Relaxed structures from a DFT study of one Cd atom on free-standing monolayer h-BN with a single N vacancy

They can include metastable forms and reference structures, such as a clean host or a free molecule. Learned potentials proposed many of the starting structures, and made any amorphous part.

A slab (B36CdN35, net moment 1 μB), relaxed in r2SCAN+rVV10:
72
Lattice="14.9964 0 0 -7.4982 12.9873 0 0 0 14" pbc="T T F"
B 1.152 0.555 5.527
N 1.169 2.041 5.549
B 7.576 11.683 5.538
B 3.719 0.694 5.621
B 6.229 0.706 5.641
N 3.712 2.131 5.566
N 6.221 2.151 5.618
B 2.439 2.81 5.55
B 4.966 2.866 5.581
B 7.472 2.878 5.65
N 2.464 4.273 5.557
N 4.973 4.311 5.566
N 7.474 4.324 5.637
B 1.228 5.015 5.596
B 3.719 5.022 5.558
B 6.224 5.045 5.593
N 1.241 6.466 5.601
N 3.739 6.479 5.56
N 6.234 6.495 5.583
B -0.006 7.192 5.646
B 2.491 7.2 5.58
B 4.991 7.226 5.566
B 7.482 7.224 5.615
N 2.502 8.649 5.592
N 5.013 8.686 5.563
N 7.492 8.678 5.603
B 1.25 9.366 5.631
B 3.752 9.385 5.588
B 6.268 9.44 5.567
N 3.759 10.829 5.638
N 6.298 10.923 5.554
N -5.03 12.946 5.634
N -2.519 12.968 5.646
B 8.732 0.713 5.69
N 8.724 2.158 5.7
B -0.032 2.836 5.706
N -0.018 4.287 5.657
N 9.974 4.324 5.725
N 12.479 4.312 5.748
B -1.262 5.023 5.704
B 8.725 5.048 5.674
B 11.229 5.039 5.729
N -1.256 6.468 5.685
N 8.729 6.495 5.661
N 11.233 6.483 5.71
B -2.506 7.194 5.701
B 9.983 7.211 5.691
N -2.5 8.637 5.698
N 0 8.638 5.652
N 9.987 8.656 5.693
B -3.749 9.358 5.699
B -1.25 9.36 5.677
B 8.739 9.391 5.659
N -6.246 10.842 5.657
N -3.74 10.798 5.689
N -1.248 10.805 5.672
N 1.251 10.811 5.652
B -4.979 11.513 5.664
B -2.497 11.525 5.672
B -0.001 11.531 5.662
B 2.5 11.539 5.672
B 5.008 11.566 5.696
N -0.014 12.975 5.66
N 2.488 12.981 5.714
B 11.23 0.718 5.813
N 11.221 2.159 5.835
B 9.972 2.881 5.754
B 12.474 2.872 5.83
N 13.725 2.143 5.919
N 4.988 12.986 5.906
B 13.691 0.73 6.215
Cd 14.655 0.162 8.473

A slab (B36CdN35, net moment 1 μB), relaxed in r2SCAN+rVV10:
72
Lattice="14.9964 0 0 -7.4982 12.9873 0 0 0 14" pbc="T T F"
Cd 0.322 0.189 5.528
B 1.289 0.745 7.781
N 2.492 0.01 8.089
N 1.254 2.155 8.088
B 3.747 0.729 8.191
N 3.756 2.17 8.181
B 2.504 2.882 8.189
N 4.991 0.004 8.288
B 6.245 0.723 8.315
N 6.253 2.167 8.311
B 0.013 2.846 8.299
B 5.005 2.89 8.267
N 2.498 4.322 8.285
N 5.003 4.334 8.309
B 1.243 5.033 8.323
B 3.748 5.049 8.311
N 1.237 6.478 8.346
N 3.744 6.492 8.339
B 2.486 7.203 8.341
N 2.481 8.646 8.343
B 1.23 9.369 8.349
B 3.729 9.367 8.342
N -1.27 10.821 8.349
N 1.229 10.814 8.346
N 3.72 10.807 8.341
B -2.519 11.548 8.325
B -0.018 11.54 8.345
B 2.477 11.534 8.345
B -5.027 11.577 8.299
N -0.005 12.985 8.345
B 8.748 0.716 8.362
B 11.258 0.703 8.379
N 11.266 2.14 8.425
N 13.808 2.05 8.448
N 8.756 2.16 8.381
B 12.538 2.819 8.442
B 7.505 2.887 8.357
B 10.011 2.875 8.412
N -0.002 4.297 8.354
N 7.503 4.333 8.376
N 10.004 4.321 8.426
N 12.513 4.283 8.435
B -1.248 5.025 8.407
B 11.258 5.032 8.433
B 6.252 5.058 8.354
B 8.753 5.055 8.409
N -1.261 6.476 8.405
N 6.248 6.504 8.374
N 8.743 6.505 8.423
N 11.238 6.489 8.432
B -2.51 7.21 8.418
B -0.014 7.201 8.373
B 4.994 7.22 8.355
B 7.495 7.234 8.407
B 9.986 7.235 8.431
N -0.02 8.648 8.365
N -2.522 8.659 8.405
N 4.989 8.665 8.352
N 7.486 8.687 8.418
N 9.964 8.696 8.433
B -3.771 9.395 8.407
B -1.269 9.376 8.374
B 6.237 9.4 8.373
B 8.71 9.45 8.438
N -3.779 10.839 8.355
N 6.226 10.85 8.369
N 8.679 10.934 8.446
B 4.959 11.522 8.357
N 2.5 12.977 8.359
N 5.01 12.955 8.372
B 13.825 0.564 8.472
B 7.4 11.692 8.471

A slab (B36CdN35, net moment 1 μB), relaxed in r2SCAN+rVV10:
72
Lattice="14.9964 0 0 -7.4982 12.9873 0 0 0 14" pbc="T T F"
Cd 7.495 12.597 5.532
B 7.483 11.49 7.796
N 6.242 10.815 8.096
N 8.719 10.814 8.11
N 7.48 8.639 8.192
B 6.237 9.368 8.193
B 8.724 9.368 8.21
N 1.197 2.159 8.34
B -0.018 2.921 8.327
B 2.459 2.874 8.343
N 2.471 4.322 8.313
N 12.489 4.323 8.346
N -0.018 4.351 8.304
B 3.725 5.042 8.324
B 6.227 5.033 8.344
B -1.27 5.064 8.324
B 1.233 5.063 8.304
N -1.27 6.505 8.335
N 1.234 6.505 8.312
N 3.73 6.488 8.311
N 6.229 6.477 8.301
N 8.731 6.477 8.323
B -0.018 7.226 8.334
B 2.486 7.222 8.316
B 4.983 7.206 8.297
B 7.48 7.197 8.273
B 9.977 7.207 8.332
N 2.489 8.666 8.334
N 4.987 8.652 8.278
N 9.973 8.652 8.311
B -3.78 9.384 8.349
B 3.744 9.384 8.317
B -5.058 11.542 8.317
B 5.022 11.542 8.303
N 4.932 -0.001 8.443
N 7.48 -0.001 8.443
N 10.028 -0.001 8.442
B 3.652 0.709 8.438
B 6.208 0.711 8.438
B 8.753 0.711 8.441
B 11.308 0.709 8.444
N -1.234 2.159 8.354
N 3.7 2.15 8.402
N 6.219 2.152 8.421
N 8.741 2.152 8.431
N 11.26 2.15 8.423
B 4.963 2.869 8.392
B 7.48 2.869 8.41
B 9.996 2.869 8.415
B 12.501 2.874 8.367
N 4.972 4.313 8.353
N 7.48 4.312 8.375
N 9.988 4.313 8.385
B 8.733 5.033 8.363
B 11.235 5.042 8.362
N 11.23 6.488 8.354
B -2.522 7.222 8.351
N -2.526 8.666 8.367
N -0.018 8.669 8.365
B -1.273 9.388 8.386
B 1.237 9.388 8.371
N -3.795 10.829 8.379
N -1.278 10.831 8.423
N 1.242 10.83 8.412
N 3.759 10.829 8.356
B -2.541 11.545 8.425
B -0.018 11.545 8.43
B 2.505 11.545 8.412
N 5.11 12.981 8.45
B 1.054 0.722 8.463
B 13.906 0.722 8.468
N -5.146 12.982 8.451
